Relaxed surfaces of HgInGaS4 (I-4)

Miller indices refer to the conventional cell with roughly a = 5.8 Å, c = 10.6 Å. A slab's termination, or an adsorbate's site, needn't be the most stable one. Unless it was free, the lattice is the bulk crystal's, which may come from another functional.

A (100) slab (4 Ga, 4 Hg, 4 In and 16 S atoms), relaxed in r2SCAN+rVV10:
28
Lattice="5.7149 0 0 0 10.3915 0 0 0 25.804" pbc="T T F"
S 4.727 6.233 7.066
S 1.36 9.052 7.13
Ga 0.015 7.733 8.338
Hg 3.032 5.974 8.658
In 2.525 9.941 8.983
S 4.443 8.887 9.944
S 1.491 1.484 10.038
S 4.194 3.735 10.051
S 1.294 6.761 10.086
In 5.707 5.087 11.4
Ga 2.886 2.606 11.483
Hg 5.692 0.077 11.587
S 4.389 6.671 12.819
S 1.404 3.688 12.857
S 1.453 8.883 12.947
S 4.183 1.476 12.985
Hg 2.881 5.273 14.217
Ga 5.686 7.801 14.322
In 2.866 10.283 14.404
S 1.563 1.565 15.718
S 1.367 6.679 15.766
S 4.378 8.93 15.753
S 4.129 3.691 15.86
In 0.333 4.745 16.821
Hg 5.541 0.779 17.146
Ga 2.842 2.537 17.466
S 3.845 1.037 18.738
S 1.498 3.856 18.674

A (211) slab (5 Ga, 5 Hg, 5 In and 20 S atoms), relaxed in r2SCAN+rVV10 with the first 12 atoms held:
35
Lattice="6.5822 0 0 -0.8606 10.3878 0 0 0 26.4308" pbc="T T F"
S 1.527 8.237 11.543
In 5.722 8.816 11.815
S 0.427 4.247 12.134
Ga 4.912 5.091 12.436
S -0.032 0.694 12.801
Hg 4.101 1.367 13.056
S 4.56 7.187 13.266
S 4.008 3.726 14.025
In 1.62 4.305 14.297
S 2.047 10.124 14.615
Ga 0.81 0.58 14.918
S 1.588 6.572 15.282
S 2.765 3.12 7.174
S 1.668 9.37 7.845
Ga 0.912 3.933 7.985
S 0.152 5.932 8.111
Hg 0.685 0.295 8.431
S 6.293 2.379 9.114
In 3.89 2.962 9.311
S 4.637 8.852 9.656
Ga 2.511 9.564 9.886
Hg 1.436 6.157 10.152
S 3.869 5.166 10.445
S 2.923 1.252 10.84
Hg 5.714 7.307 15.457
S 0.912 2.622 15.975
S 5.625 9.649 16.547
In 3.174 9.976 16.806
In 5.567 3.804 17.026
Ga 2.234 6.483 17.437
S 4.523 5.96 17.451
S 4.443 1.846 18.17
Hg 2.555 3.222 18.447
S 2.192 8.474 18.441
S 0.941 4.907 18.656

A (100) slab (6 Ga, 6 Hg, 6 In and 24 S atoms), relaxed in r2SCAN+rVV10 with the first 18 atoms held:
42
Lattice="5.7149 0 0 0 10.3915 0 0 0 31.519" pbc="T T F"
S 1.412 3.704 12.848
S 4.232 1.492 12.919
S 4.34 6.688 12.885
S 1.446 8.9 12.956
In 2.857 0 14.331
Hg 2.857 5.196 14.331
Ga 0 7.794 14.331
S 1.483 1.492 15.742
S 4.269 8.9 15.706
S 4.303 3.704 15.813
S 1.375 6.688 15.777
Hg 0 0 17.188
Ga 2.857 2.598 17.188
In 0 5.196 17.188
S 4.232 1.492 18.634
S 1.412 3.704 18.563
S 4.34 6.688 18.6
S 1.446 8.9 18.671
S 4.702 6.237 7.062
S 1.338 9.056 7.118
Ga 0.003 7.73 8.329
Hg 3.016 5.976 8.67
In 2.516 9.954 8.958
S 4.42 8.879 9.932
S 1.505 1.511 10.01
S 4.217 3.782 10.052
S 1.278 6.784 10.091
Hg 0 0.052 11.513
Ga 2.894 2.649 11.459
In 5.683 5.145 11.453
Hg 2.858 5.248 20.006
Ga 5.679 7.844 20.06
In 2.889 10.341 20.066
S 1.58 1.588 21.428
S 1.352 6.706 21.509
S 4.355 8.978 21.467
S 4.153 3.683 21.587
In 0.342 4.758 22.561
Hg 5.557 0.78 22.849
Ga 2.855 2.534 23.19
S 1.519 3.86 24.401
S 3.871 1.041 24.457
